Relaxed point defects in ZnAlSbTe (Pmn21)

Each is one defect in a periodic cell, named by the atoms that it adds and removes. Nearby atoms may have rearranged, and its site needn't be the most stable one. Unless it was free, the lattice is the bulk crystal's, which may come from another functional.

One Te vacancy (Al12Sb12Te11Zn12, charge +2), relaxed in r2SCAN:
47
Lattice="0 8.6945 -6.1414 0 8.6945 6.1414 13.0477 0 0" pbc="T T T"
Te 2.206 9.741 -4.562
Te 6.523 9.747 -4.575
Te 10.84 9.737 -4.56
Zn 6.524 7.54 -3.071
Al 2.23 11.977 -3.069
Al 6.522 11.992 -3.136
Al 10.819 11.974 -3.067
Zn 2.176 7.543 -3.02
Zn 10.875 7.537 -3.019
Sb 4.39 3.23 -1.576
Sb 8.66 3.229 -1.575
Sb 0 3.28 -1.623
Sb 0.001 11.883 -1.619
Sb 4.386 11.919 -1.567
Sb 8.658 11.917 -1.569
Te 0.002 7.643 -1.513
Te 4.357 7.637 -1.511
Te 8.694 7.63 -1.512
Al 0.001 5.439 -0.055
Al 4.376 5.401 -0.058
Al 8.677 5.398 -0.055
Al 4.379 14.076 -0.051
Al 8.67 14.074 -0.052
Zn 4.374 1.186 0.008
Zn 8.672 1.186 0.009
Zn 0 9.811 -0.007
Zn 4.376 9.839 -0.009
Zn 8.668 9.835 -0.015
Zn 13.046 1.618 0.318
Al 0.001 13.664 0.271
Sb 2.176 5.399 1.463
Sb 10.876 5.396 1.466
Sb 6.525 5.474 1.493
Te 2.173 9.793 1.54
Te 10.871 9.789 1.538
Sb 2.229 14.182 1.519
Sb 6.525 14.167 1.498
Sb 10.82 14.179 1.518
Te 6.524 9.737 1.558
Zn 2.649 7.543 2.754
Zn 10.4 7.542 2.754
Al 6.525 11.979 2.998
Zn 6.525 7.54 3.072
Al 2.227 11.992 3.069
Al 10.822 11.989 3.068
Te 4.377 7.646 4.673
Te 8.674 7.645 4.673

One Te vacancy (Al12Sb12Te11Zn12, charge -2), relaxed in r2SCAN:
47
Lattice="0 8.6945 -6.1414 0 8.6945 6.1414 13.0477 0 0" pbc="T T T"
Te 2.083 9.677 -4.684
Te 10.915 9.796 -4.655
Te 6.536 9.787 -4.589
Al 2.171 11.86 -3.197
Zn 2.23 7.561 -3.106
Zn 6.559 7.557 -3.069
Zn 10.951 7.574 -3.15
Al 6.516 11.998 -3.07
Al 10.946 12.02 -3.129
Sb 13.026 3.181 -1.578
Sb 8.823 3.36 -1.581
Sb 0.054 11.887 -1.573
Sb 4.319 11.915 -1.563
Sb 8.735 11.983 -1.6
Sb 4.339 3.231 -1.539
Te 0.04 7.604 -1.507
Te 4.383 7.651 -1.478
Te 8.766 7.662 -1.517
Al 0.302 14.298 -0.372
Al 8.765 14.183 -0.062
Zn 4.297 1.11 0.041
Zn 8.715 1.22 -0.018
Al 4.328 5.417 0.012
Al 13.046 5.36 0.001
Zn 0.061 9.845 0.04
Zn 8.707 9.905 -0.014
Al 4.389 14.093 0.006
Al 8.802 5.49 0.075
Zn 4.25 9.874 0.09
Sb 11.085 14.308 1.254
Sb 6.535 5.48 1.51
Te 10.862 9.825 1.543
Sb 2.212 14.116 1.527
Sb 6.594 14.155 1.506
Sb 2.15 5.471 1.575
Te 6.522 9.806 1.587
Sb 10.971 5.667 1.687
Te 2.129 9.615 1.699
Al 10.979 12.15 2.887
Al 2.16 11.92 3.02
Zn 6.427 7.565 3.092
Al 6.562 12.03 3.118
Zn 11.177 7.813 3.461
Zn 1.591 6.746 3.905
Te 4.247 7.589 4.65
Te 8.627 7.704 4.6
Zn 12.23 9.316 5.119

One Te vacancy (Al12Sb12Te11Zn12, charge -1, atomic moments summing to 0.5 μB), relaxed in r2SCAN:
47
Lattice="0 8.6945 -6.1414 0 8.6945 6.1414 13.0477 0 0" pbc="T T T"
Te 2.054 9.684 -4.699
Te 10.915 9.77 -4.673
Te 6.517 9.783 -4.599
Al 2.174 11.848 -3.186
Zn 2.214 7.572 -3.114
Zn 6.551 7.564 -3.07
Zn 10.94 7.576 -3.128
Al 6.519 11.982 -3.067
Al 10.942 11.994 -3.134
Sb 13.035 3.186 -1.611
Sb 8.806 3.351 -1.57
Sb 0.05 11.902 -1.573
Sb 4.321 11.908 -1.56
Sb 8.741 11.95 -1.59
Sb 4.332 3.261 -1.542
Te 0.036 7.6 -1.502
Te 4.37 7.662 -1.486
Te 8.755 7.659 -1.514
Al 0.235 14.296 -0.353
Al 8.762 14.163 -0.069
Zn 4.276 1.137 0.036
Zn 8.699 1.214 -0.007
Al 4.329 5.445 0.022
Al 13.041 5.358 0.012
Zn 8.704 9.877 0.013
Al 4.4 14.092 -0.005
Al 8.789 5.49 0.069
Zn 0.08 9.842 0.057
Zn 4.265 9.869 0.09
Sb 11.06 14.301 1.279
Sb 6.537 5.469 1.519
Sb 2.202 14.144 1.489
Sb 6.597 14.165 1.502
Sb 2.138 5.458 1.591
Te 6.523 9.802 1.6
Te 10.898 9.813 1.574
Sb 10.963 5.634 1.679
Te 2.14 9.601 1.707
Al 10.953 12.144 2.905
Al 2.17 11.921 2.99
Zn 6.446 7.559 3.079
Al 6.558 12.041 3.114
Zn 11.182 7.767 3.412
Zn 1.624 6.882 3.838
Te 8.681 7.699 4.604
Te 4.247 7.601 4.656
Zn 12.344 9.336 5.17

One Te vacancy (Al12Sb12Te11Zn12, charge -3, atomic moments summing to 0.4 μB), loosely relaxed in r2SCAN:
47
Lattice="0 8.6945 -6.1414 0 8.6945 6.1414 13.0477 0 0" pbc="T T T"
Te 10.977 9.789 -4.654
Te 2.115 9.731 -4.65
Te 6.551 9.793 -4.57
Zn 10.932 7.606 -3.153
Al 2.156 11.915 -3.162
Zn 2.194 7.582 -3.114
Al 6.514 12.023 -3.079
Al 10.922 11.955 -3.123
Zn 6.541 7.566 -3.042
Sb -0.001 3.114 -1.581
Sb 8.788 3.316 -1.569
Sb 0.029 11.838 -1.556
Sb 4.328 11.966 -1.568
Sb 8.716 11.994 -1.591
Sb 4.32 3.275 -1.506
Te 0.02 7.567 -1.484
Te 4.353 7.658 -1.468
Te 8.749 7.658 -1.505
Al 0.221 14.234 -0.357
Zn 4.316 1.127 0.049
Zn 8.776 1.201 0.043
Al 0.009 5.302 0.007
Al 8.766 5.459 0.048
Zn 8.688 9.918 -0.011
Al 4.376 14.148 -0.005
Al 8.762 14.175 -0.032
Al 4.253 5.453 0.084
Zn 0.051 9.808 0.054
Zn 4.273 9.914 0.053
Sb 11.053 14.259 1.325
Sb 6.518 5.504 1.514
Te 10.834 9.801 1.536
Sb 2.194 14.142 1.505
Sb 6.574 14.175 1.517
Sb 10.931 5.57 1.634
Te 6.513 9.803 1.609
Sb 2.077 5.572 1.686
Te 2.178 9.69 1.652
Al 10.958 12.099 2.932
Al 2.166 11.972 3.014
Al 6.536 12.04 3.126
Zn 6.453 7.558 3.156
Zn 11.179 7.66 3.393
Zn 1.325 7.032 4.047
Zn 12.913 9.078 4.487
Te 4.244 7.633 4.642
Te 8.682 7.697 4.623

One Sb vacancy (Al12Sb11Te12Zn12, charge +3), relaxed in r2SCAN:
47
Lattice="0 8.6945 -6.1414 0 8.6945 6.1414 13.0477 0 0" pbc="T T T"
Te 2.164 9.703 -4.596
Te 6.522 9.742 -4.567
Te 10.88 9.701 -4.594
Al 2.669 11.986 -3.466
Al 10.375 11.987 -3.467
Zn 6.524 7.523 -3.1
Al 6.519 11.977 -3.12
Zn 2.247 7.523 -3.016
Zn 10.796 7.519 -3.015
Sb 4.357 3.239 -1.576
Sb 8.687 3.235 -1.576
Sb 13.046 3.24 -1.599
Te 13.046 7.616 -1.554
Te 4.389 7.629 -1.513
Te 8.657 7.629 -1.511
Sb 4.372 11.919 -1.515
Sb 8.667 11.919 -1.519
Al 0 5.374 -0.07
Al 4.378 5.407 -0.053
Al 8.667 5.404 -0.053
Al 4.39 14.152 -0.073
Al 8.653 14.151 -0.075
Zn 4.39 1.168 -0.01
Zn 8.658 1.166 -0.007
Zn 13.045 1.209 -0.016
Zn 4.401 9.788 -0.016
Zn 8.645 9.791 -0.016
Al 13.045 14.603 0.344
Zn -0.001 9.271 0.428
Sb 2.159 5.539 1.47
Sb 6.523 5.458 1.504
Sb 10.889 5.538 1.469
Sb 2.258 14.144 1.515
Sb 6.522 14.144 1.488
Sb 10.784 14.139 1.515
Te 2.241 9.761 1.578
Te 6.522 9.754 1.563
Te 10.804 9.76 1.577
Zn 6.524 7.543 3.04
Al 6.522 11.985 3.029
Zn 2.251 7.556 3.123
Zn 10.795 7.556 3.122
Al 2.181 11.987 3.07
Al 10.863 11.984 3.07
Te 4.388 7.666 4.63
Te 8.66 7.667 4.629
Te 13.046 7.681 4.589

One Sb vacancy (Al12Sb11Te12Zn12, charge -3), loosely relaxed in r2SCAN:
47
Lattice="0 8.6945 -6.1414 0 8.6945 6.1414 13.0477 0 0" pbc="T T T"
Te 6.518 9.725 -4.542
Te 2.171 9.843 -4.47
Te 10.876 9.835 -4.476
Zn 2.061 7.463 -3.202
Zn 10.997 7.461 -3.201
Al 6.52 11.973 -3.069
Zn 6.527 7.513 -2.935
Al 1.861 12.083 -2.517
Al 11.18 12.08 -2.52
Zn 13.044 10.602 -1.583
Sb 4.308 3.231 -1.547
Sb 8.736 3.225 -1.547
Sb -0.001 3.252 -1.548
Te 4.27 7.581 -1.472
Te 8.782 7.582 -1.468
Te 0.007 7.694 -1.49
Sb 4.37 11.923 -1.529
Sb 8.671 11.923 -1.527
Al 0.003 13.668 -0.754
Zn 4.275 1.131 0.047
Al 13.046 5.431 0.012
Al 4.331 14.067 0.043
Al 8.716 14.066 0.044
Zn 8.764 1.131 0.056
Zn 0.001 1.18 0.086
Al 4.277 5.367 0.068
Al 8.77 5.363 0.064
Zn 4.3 9.846 0.068
Zn 8.739 9.846 0.077
Sb 2.007 14.069 1.333
Sb 11.039 14.064 1.332
Sb 6.525 5.45 1.523
Te 2.076 9.79 1.478
Te 10.967 9.786 1.481
Te 6.517 9.734 1.613
Sb 6.524 14.166 1.569
Sb 2.111 5.369 1.663
Sb 10.934 5.362 1.666
Zn 2.104 7.621 3.013
Zn 10.928 7.616 3.016
Al 2.153 11.967 2.985
Al 10.894 11.963 2.986
Zn 6.521 7.521 3.144
Al 6.522 11.978 3.106
Te 4.316 7.608 4.658
Te 8.724 7.609 4.665
Te 13.041 7.675 4.664

One Sb vacancy (Al12Sb11Te12Zn12, charge +1), loosely relaxed in r2SCAN:
47
Lattice="0 8.6945 -6.1414 0 8.6945 6.1414 13.0477 0 0" pbc="T T T"
Te 2.142 9.694 -4.612
Te 6.544 9.76 -4.558
Te 10.976 10.028 -4.324
Al 2.632 11.961 -3.421
Zn 2.114 7.375 -3.219
Zn 10.856 7.64 -3.148
Al 6.617 12.003 -3.123
Zn 6.528 7.526 -3.045
Al 11.226 12.34 -2.627
Sb 8.698 3.245 -1.566
Sb 13.029 3.204 -1.591
Sb 4.321 3.258 -1.591
Te 4.284 7.581 -1.581
Te 13.037 7.569 -1.558
Sb 8.768 12.01 -1.557
Te 8.716 7.621 -1.504
Sb 4.434 11.914 -1.537
Al 12.704 13.808 -0.465
Zn 4.366 9.76 -0.051
Zn 8.645 9.883 -0.076
Zn 4.399 1.173 -0.024
Zn 12.941 1.152 0.029
Al 4.36 5.41 -0.029
Al 8.714 5.395 0.003
Al 12.985 5.356 -0.041
Al 4.265 14.105 -0.016
Al 8.618 14.148 -0.006
Zn 8.786 1.247 0.118
Zn 13.043 9.276 0.39
Sb 1.916 14.024 1.238
Sb 10.84 14.198 1.449
Sb 2.127 5.512 1.488
Sb 6.529 5.495 1.511
Te 6.513 9.758 1.545
Te 10.805 9.826 1.542
Sb 6.445 14.167 1.504
Sb 10.886 5.476 1.565
Te 2.224 9.744 1.586
Al 2.135 12.04 3.007
Al 6.514 11.994 3.04
Al 10.86 12.07 3.034
Zn 6.564 7.575 3.102
Zn 10.861 7.602 3.054
Zn 2.164 7.534 3.156
Te 4.363 7.64 4.646
Te 13.002 7.618 4.63
Te 8.72 7.72 4.693

One Sb vacancy (Al12Sb11Te12Zn12, charge -1), relaxed in r2SCAN:
47
Lattice="0 8.6945 -6.1414 0 8.6945 6.1414 13.0477 0 0" pbc="T T T"
Te 2.209 9.635 -4.627
Te 6.546 9.721 -4.544
Te 10.986 10.04 -4.294
Zn 2.009 7.314 -3.266
Zn 10.915 7.639 -3.098
Al 6.602 11.98 -3.109
Zn 6.465 7.5 -2.962
Al 2.103 11.632 -2.836
Al 11.179 12.469 -2.548
Sb 4.275 3.221 -1.592
Sb 13.009 3.244 -1.572
Sb 4.453 11.843 -1.561
Sb 8.694 3.253 -1.539
Te 4.202 7.508 -1.494
Te 0.034 7.655 -1.503
Te 8.706 7.654 -1.478
Sb 8.73 12.005 -1.507
Zn 0.937 10.27 -1.006
Al 12.632 13.828 -0.483
Zn 4.377 1.12 -0.03
Al 8.708 5.418 0.009
Al 13.046 5.402 0.019
Zn 4.375 9.765 0.034
Al 4.255 14.025 -0.05
Al 8.608 14.161 0.036
Zn 8.815 1.236 0.144
Zn 12.994 1.193 0.076
Al 4.252 5.312 0.082
Zn 8.757 9.9 0.065
Sb 1.893 13.941 1.201
Te 11.014 9.895 1.423
Sb 6.51 5.468 1.516
Te 2.128 9.696 1.479
Sb 6.41 14.166 1.533
Sb 10.822 14.206 1.5
Sb 10.88 5.539 1.571
Te 6.548 9.734 1.594
Sb 2.068 5.222 1.712
Zn 10.885 7.75 2.97
Al 2.099 11.928 2.958
Al 10.836 11.997 3.009
Zn 2.077 7.465 3.067
Zn 6.56 7.539 3.133
Al 6.496 11.981 3.072
Te 4.318 7.59 4.612
Te 8.739 7.714 4.692
Te 12.967 7.66 4.653

One Sb vacancy (Al12Sb11Te12Zn12, charge -2, atomic moments summing to 0.4 μB), loosely relaxed in r2SCAN:
47
Lattice="0 8.6945 -6.1414 0 8.6945 6.1414 13.0477 0 0" pbc="T T T"
Te 2.233 9.664 -4.633
Te 6.554 9.711 -4.533
Te 10.916 9.917 -4.403
Zn 2.028 7.37 -3.199
Zn 10.943 7.578 -3.099
Al 6.603 11.959 -3.071
Zn 6.519 7.494 -2.946
Al 2.171 11.758 -2.93
Al 11.256 12.263 -2.435
Zn 0.213 10.797 -1.658
Sb 4.3 3.223 -1.566
Sb 8.704 3.222 -1.523
Sb 13.032 3.269 -1.547
Te 4.255 7.544 -1.493
Te 0.02 7.767 -1.488
Sb 4.443 11.852 -1.537
Sb 8.739 11.952 -1.494
Te 8.746 7.602 -1.43
Al 12.725 13.845 -0.444
Zn 4.391 1.105 -0.027
Al 0.012 5.463 -0.002
Al 4.267 14.032 -0.009
Zn 8.797 1.153 0.095
Zn 12.994 1.19 0.068
Al 4.297 5.346 0.058
Al 8.771 5.36 0.075
Zn 4.289 9.784 0.076
Zn 8.729 9.864 0.101
Al 8.637 14.105 0.051
Sb 1.936 13.987 1.289
Sb 6.536 5.434 1.529
Te 2.059 9.738 1.48
Te 10.97 9.835 1.479
Sb 10.852 14.156 1.508
Te 6.508 9.72 1.612
Sb 6.443 14.151 1.554
Sb 2.125 5.328 1.65
Sb 10.955 5.42 1.663
Zn 2.111 7.571 3.037
Zn 10.893 7.673 2.999
Al 2.125 11.91 2.982
Al 10.854 11.961 3.033
Zn 6.548 7.51 3.132
Al 6.509 11.967 3.093
Te 4.332 7.572 4.629
Te 8.726 7.641 4.679
Te 13.005 7.671 4.658

One Sb vacancy (Al12Sb11Te12Zn12, charge -4, atomic moments summing to 0.4 μB), relaxed in r2SCAN:
47
Lattice="0 8.6945 -6.1414 0 8.6945 6.1414 13.0477 0 0" pbc="T T T"
Te 2.138 9.835 -4.48
Te 6.52 9.754 -4.548
Te 10.906 9.841 -4.482
Zn 2.059 7.471 -3.198
Zn 11.003 7.48 -3.193
Zn 6.525 7.526 -2.994
Al 6.518 11.982 -3.005
Al 1.611 12.078 -2.571
Al 11.42 12.084 -2.573
Sb 4.25 11.934 -1.609
Sb 8.784 11.94 -1.604
Sb 4.317 3.229 -1.54
Sb 8.731 3.233 -1.54
Sb 13.046 3.235 -1.549
Te 4.288 7.606 -1.501
Te 8.764 7.608 -1.5
Te 0.009 7.71 -1.483
Zn 13.03 10.703 -1.093
Al 13.043 13.482 -0.686
Zn 0 1.117 0.031
Al 4.281 5.393 0.048
Al 8.765 5.395 0.048
Al 0.001 5.454 -0.029
Zn 4.291 9.89 0.034
Zn 8.752 9.893 0.035
Al 4.31 14.036 0.021
Al 8.736 14.042 0.024
Zn 4.26 1.131 0.064
Zn 8.78 1.135 0.064
Sb 2.013 14.071 1.356
Sb 11.032 14.078 1.359
Sb 6.523 5.44 1.525
Te 2.098 9.777 1.507
Te 10.952 9.777 1.503
Sb 6.523 14.149 1.535
Sb 2.117 5.372 1.614
Sb 10.931 5.376 1.612
Te 6.52 9.749 1.589
Zn 2.099 7.588 3.023
Zn 10.944 7.591 3.025
Al 2.157 11.97 2.995
Al 10.89 11.972 2.992
Zn 6.521 7.521 3.13
Al 6.523 11.98 3.099
Te 4.322 7.605 4.665
Te 8.722 7.608 4.665
Te 13.046 7.589 4.677

One Zn vacancy (Al12Sb12Te12Zn11, charge -2), relaxed in r2SCAN:
47
Lattice="0 8.6945 -6.1414 0 8.6945 6.1414 13.0477 0 0" pbc="T T T"
Te 2.099 9.758 -4.635
Te 6.525 9.761 -4.592
Te 10.954 9.763 -4.64
Zn 6.525 7.549 -3.067
Zn 2.185 7.609 -3.126
Zn 10.875 7.613 -3.129
Al 2.174 11.921 -3.147
Al 10.875 11.923 -3.147
Al 6.526 11.977 -3.087
Sb 4.322 3.237 -1.588
Sb 8.725 3.239 -1.588
Sb 0 11.934 -1.589
Sb 4.337 11.943 -1.575
Sb 8.713 11.944 -1.572
Sb 13.045 3.041 -1.467
Te 0.005 7.622 -1.524
Te 4.349 7.639 -1.5
Te 8.706 7.639 -1.506
Al 0 5.318 -0.128
Al 0.003 14.157 -0.113
Al 4.333 5.396 -0.026
Al 8.717 5.399 -0.028
Zn 0.001 9.847 -0.018
Zn 4.328 9.865 0.013
Zn 8.723 9.862 0.012
Al 4.332 14.115 -0.027
Al 8.72 14.116 -0.027
Zn 4.282 1.176 0.055
Zn 8.767 1.179 0.055
Sb 2.148 5.441 1.484
Sb 10.901 5.443 1.485
Sb 6.525 5.451 1.495
Sb 2.153 14.166 1.489
Sb 6.526 14.159 1.493
Sb 10.9 14.168 1.487
Te 2.166 9.751 1.574
Te 6.525 9.76 1.567
Te 10.884 9.754 1.573
Zn 2.075 7.496 3.091
Zn 6.525 7.529 3.083
Zn 10.978 7.498 3.094
Al 2.075 12.015 3.067
Al 6.524 11.997 3.061
Al 10.972 12.017 3.066
Te 4.335 7.644 4.624
Te 8.719 7.646 4.623
Te 0.004 7.736 4.698

One Zn vacancy (Al12Sb12Te12Zn11, charge -1, atomic moments summing to 0.5 μB), relaxed in r2SCAN:
47
Lattice="0 8.6945 -6.1414 0 8.6945 6.1414 13.0477 0 0" pbc="T T T"
Te 2.067 9.787 -4.676
Te 10.983 9.792 -4.679
Te 6.525 9.752 -4.57
Zn 10.875 7.635 -3.151
Zn 6.525 7.539 -3.069
Zn 2.174 7.63 -3.146
Al 2.183 11.912 -3.133
Al 10.868 11.915 -3.134
Al 6.526 11.982 -3.09
Sb 0 3.316 -1.66
Sb 0.001 11.942 -1.593
Sb 4.343 11.931 -1.569
Sb 8.708 11.933 -1.569
Sb 4.365 3.213 -1.547
Sb 8.683 3.215 -1.549
Te 0 7.633 -1.534
Te 4.34 7.64 -1.525
Te 8.713 7.642 -1.527
Al 0.004 14.149 -0.104
Al 0.002 5.423 -0.008
Al 4.34 5.413 -0.037
Al 8.714 5.415 -0.04
Zn 4.352 9.846 0.002
Zn 8.696 9.849 0.002
Zn 0 9.861 -0.025
Al 4.339 14.096 -0.02
Al 8.713 14.098 -0.019
Zn 4.295 1.141 0.086
Zn 8.754 1.143 0.083
Sb 2.183 5.441 1.513
Sb 10.87 5.444 1.514
Sb 6.528 5.457 1.49
Sb 6.525 14.149 1.499
Sb 2.146 14.16 1.509
Sb 10.907 14.161 1.507
Te 2.174 9.715 1.555
Te 6.524 9.736 1.579
Te 10.874 9.717 1.553
Al 2.23 11.946 3.016
Al 10.821 11.949 3.015
Al 6.523 11.981 3.046
Zn 2.087 7.494 3.12
Zn 6.527 7.51 3.108
Zn 10.97 7.497 3.121
Te 4.335 7.632 4.647
Te 8.72 7.634 4.647
Te 0.005 7.745 4.706

One Al vacancy (Al11Sb12Te12Zn12, charge -3), loosely relaxed in r2SCAN:
47
Lattice="0 8.6945 -6.1414 0 8.6945 6.1414 13.0477 0 0" pbc="T T T"
Te 2.151 9.725 -4.582
Te 10.889 9.735 -4.587
Te 6.52 9.755 -4.573
Zn 2.173 7.387 -3.136
Zn 10.874 7.407 -3.14
Zn 6.524 7.514 -3.058
Al 2.065 11.944 -3.07
Al 6.524 11.986 -3.061
Al 10.981 11.951 -3.069
Sb 4.328 3.235 -1.571
Sb 8.717 3.237 -1.574
Sb 13.046 3.247 -1.58
Sb 4.318 11.954 -1.577
Sb 8.728 11.958 -1.575
Te 0.001 7.644 -1.512
Te 4.342 7.63 -1.497
Te 8.704 7.63 -1.498
Sb 0 12.167 -1.46
Zn -0.001 1.084 -0.12
Zn 13.046 9.956 -0.123
Zn 4.309 1.138 0.001
Zn 8.729 1.141 0
Al 0 5.417 -0.044
Al 4.329 5.399 -0.014
Al 8.716 5.4 -0.015
Zn 4.322 9.875 0.007
Zn 8.722 9.874 0.004
Al 4.247 14.081 0.078
Al 8.8 14.088 0.077
Sb 1.936 14.122 1.342
Sb 11.109 14.136 1.344
Sb 2.164 5.454 1.521
Sb 6.522 5.455 1.505
Sb 10.881 5.457 1.516
Sb 6.524 14.145 1.485
Te 6.523 9.749 1.581
Te 2.157 9.777 1.56
Te 10.887 9.781 1.558
Al 2.168 12.084 2.987
Al 10.878 12.092 2.984
Zn 6.52 7.519 3.123
Zn 2.055 7.573 3.093
Zn 10.979 7.575 3.088
Al 6.522 12.001 3.064
Te 4.322 7.606 4.643
Te 8.719 7.611 4.641
Te 13.04 7.542 4.682

One Al vacancy (Al11Sb12Te12Zn12, charge -2, atomic moments summing to 0.5 μB), relaxed in r2SCAN:
47
Lattice="0 8.6945 -6.1414 0 8.6945 6.1414 13.0477 0 0" pbc="T T T"
Te 2.136 9.776 -4.573
Te 6.523 9.753 -4.582
Te 10.905 9.78 -4.541
Zn 10.864 7.412 -3.17
Zn 2.108 7.455 -3.18
Zn 6.523 7.522 -3.065
Al 6.536 11.983 -3.094
Al 2.11 11.994 -3.044
Al 10.958 12.016 -3.021
Sb 4.318 3.243 -1.583
Sb 8.706 3.234 -1.572
Sb 13.026 3.258 -1.595
Te 4.306 7.606 -1.55
Sb 4.355 11.925 -1.584
Sb 8.708 11.951 -1.563
Te 8.707 7.628 -1.513
Te 13.028 7.636 -1.532
Sb 0.038 12.115 -1.392
Zn 13.031 1.122 -0.102
Zn 13.046 9.894 -0.066
Zn 4.31 1.153 0.011
Zn 8.742 1.157 0.021
Al -0.001 5.415 -0.045
Al 4.324 5.403 -0.02
Al 8.716 5.402 -0.021
Zn 4.32 9.836 -0.011
Zn 8.726 9.86 0.011
Al 4.319 14.082 -0.009
Al 8.758 14.098 0.043
Sb 2.046 14.083 1.329
Sb 11.049 14.112 1.324
Sb 2.159 5.47 1.52
Sb 6.523 5.467 1.497
Sb 10.887 5.475 1.521
Sb 6.519 14.146 1.495
Te 2.166 9.736 1.561
Te 6.517 9.743 1.563
Te 10.883 9.753 1.581
Al 2.144 12.018 2.984
Al 10.858 12.07 2.976
Zn 6.53 7.532 3.113
Zn 2.055 7.56 3.123
Zn 10.992 7.56 3.129
Al 6.516 11.988 3.053
Te 4.335 7.629 4.635
Te 0.011 7.559 4.737
Te 8.722 7.628 4.65

One interstitial Te atom (Al12Sb12Te13Zn12, charge -2), loosely relaxed in r2SCAN:
49
Lattice="0 8.6945 -6.1414 0 8.6945 6.1414 13.0477 0 0" pbc="T T T"
Te 6.441 9.816 -4.702
Te 10.829 9.629 -4.619
Te 2.114 9.658 -4.592
Zn 6.257 7.48 -3.435
Al 2.193 11.937 -3.21
Al 6.558 12.031 -3.199
Zn 2.046 7.401 -3.073
Zn 10.723 7.495 -3.089
Al 10.933 11.659 -2.964
Te 8.35 7.618 -1.913
Sb 4.088 3.233 -1.713
Sb 4.374 11.873 -1.694
Te 4.299 7.576 -1.631
Sb 0.117 11.894 -1.598
Sb 8.674 11.9 -1.585
Sb 8.64 3.468 -1.459
Te 12.956 7.569 -1.494
Sb 13.029 3.494 -1.241
Zn 0.371 9.792 -0.152
Zn 8.419 9.765 -0.187
Zn 4.252 1.249 -0.061
Zn 8.671 1.273 -0.056
Al 4.364 5.357 -0.129
Zn 4.575 9.787 -0.139
Al 4.223 13.966 -0.077
Al 12.999 14.091 -0.074
Zn 12.998 1.205 -0.012
Al 8.631 14.057 -0.016
Al 8.873 5.866 0.133
Al 0.009 5.559 0.308
Te 10.088 8.232 0.965
Sb 6.547 5.511 1.419
Te 2.531 9.593 1.445
Sb 6.395 13.984 1.391
Sb 2.072 14.017 1.487
Sb 10.822 14.155 1.464
Sb 2.313 5.505 1.562
Te 6.515 9.764 1.643
Sb 10.898 5.087 1.746
Te 12.332 10.428 2.105
Al 1.652 11.748 2.872
Zn 2.229 7.549 3.135
Zn 6.444 7.505 3.084
Al 6.437 11.987 3.148
Zn 10.744 7.21 3.257
Al 10.885 12.217 3.264
Te 13.017 7.638 4.617
Te 4.328 7.598 4.735
Te 8.582 7.623 4.724

One interstitial Te atom (Al12Sb12Te13Zn12, charge -1, atomic moments summing to 0.5 μB), loosely relaxed in r2SCAN:
49
Lattice="0 8.6945 -6.1414 0 8.6945 6.1414 13.0477 0 0" pbc="T T T"
Te 10.839 9.622 -4.62
Te 2.108 9.69 -4.605
Te 6.462 9.776 -4.65
Zn 6.31 7.466 -3.33
Al 2.167 11.96 -3.198
Al 6.515 12.012 -3.176
Zn 2.069 7.452 -3.079
Zn 10.772 7.494 -3.06
Al 10.884 11.719 -3.045
Te 8.424 7.558 -1.808
Sb 4.334 11.883 -1.669
Sb 4.247 3.238 -1.599
Te 4.294 7.61 -1.598
Sb 0.05 11.93 -1.628
Sb 8.658 11.915 -1.609
Sb 8.639 3.33 -1.512
Te 12.992 7.625 -1.496
Sb 0.021 3.415 -1.388
Zn 8.406 9.808 -0.177
Al 4.357 5.415 -0.081
Zn 4.482 9.817 -0.091
Zn 0.317 9.889 -0.108
Al 4.248 14.008 -0.093
Zn 4.279 1.186 -0.014
Zn 8.668 1.195 -0.021
Zn 12.998 1.177 -0.045
Al 8.77 5.591 0.015
Al 8.625 14.052 -0.017
Al 13.004 14.069 -0.042
Al 0.038 5.52 0.166
Te 10.161 8.379 0.959
Sb 6.53 5.494 1.449
Sb 6.403 14.018 1.407
Sb 2.266 5.516 1.548
Te 2.435 9.683 1.528
Sb 2.114 14.074 1.482
Sb 10.816 14.176 1.461
Sb 10.894 5.133 1.604
Te 6.481 9.75 1.611
Te 12.081 10.253 2.138
Al 2.032 11.897 3.009
Zn 6.463 7.516 3.075
Zn 2.176 7.553 3.138
Al 6.466 11.972 3.084
Zn 10.724 7.172 3.228
Al 10.865 12.223 3.21
Te 12.996 7.595 4.636
Te 4.325 7.615 4.691
Te 8.586 7.603 4.707

One interstitial Sb atom (Al12Sb13Te12Zn12, charge +1), loosely relaxed in r2SCAN:
49
Lattice="0 8.6945 -6.1414 0 8.6945 6.1414 13.0477 0 0" pbc="T T T"
Zn 0.112 9.747 -5.015
Te 6.547 9.749 -4.616
Te 10.714 9.739 -4.371
Te 2.569 9.765 -4.075
Zn 6.554 7.571 -3.062
Al 6.548 11.965 -3.12
Zn 10.838 7.458 -2.968
Al 10.841 12.031 -3.015
Zn 2.255 7.392 -2.892
Al 2.263 12.128 -2.942
Sb 12.995 3.489 -1.959
Sb 4.32 3.219 -1.659
Sb 8.667 3.205 -1.638
Sb 0.009 11.962 -1.552
Te 0.009 7.577 -1.489
Te 8.682 7.605 -1.475
Sb 4.449 12.029 -1.505
Sb 8.67 11.958 -1.543
Te 4.442 7.582 -1.444
Zn 8.7 1.151 -0.055
Al 4.444 5.326 -0.072
Al 8.662 5.344 -0.089
Zn 0.02 9.835 -0.056
Zn 4.392 9.869 -0.071
Al 8.656 14.148 -0.066
Al 4.458 14.213 -0.053
Zn 4.295 1.159 -0.036
Al 0.009 5.346 -0.018
Zn 8.695 9.848 -0.043
Al 13.044 14.134 -0.022
Sb 2.249 5.354 1.387
Sb 10.83 5.354 1.412
Te 2.217 9.765 1.431
Sb 10.832 14.226 1.434
Sb 2.242 14.301 1.376
Sb 6.557 5.421 1.498
Te 6.538 9.748 1.499
Te 10.869 9.733 1.466
Sb 6.555 14.2 1.532
Zn 2.272 7.484 2.85
Al 2.228 12.086 2.814
Zn 10.645 7.495 2.855
Al 10.724 11.991 2.853
Zn 6.523 7.552 2.992
Al 6.501 11.96 2.972
Te 12.944 7.33 4.197
Te 4.364 7.663 4.538
Te 8.662 7.653 4.577
Sb 1.082 9.756 4.983
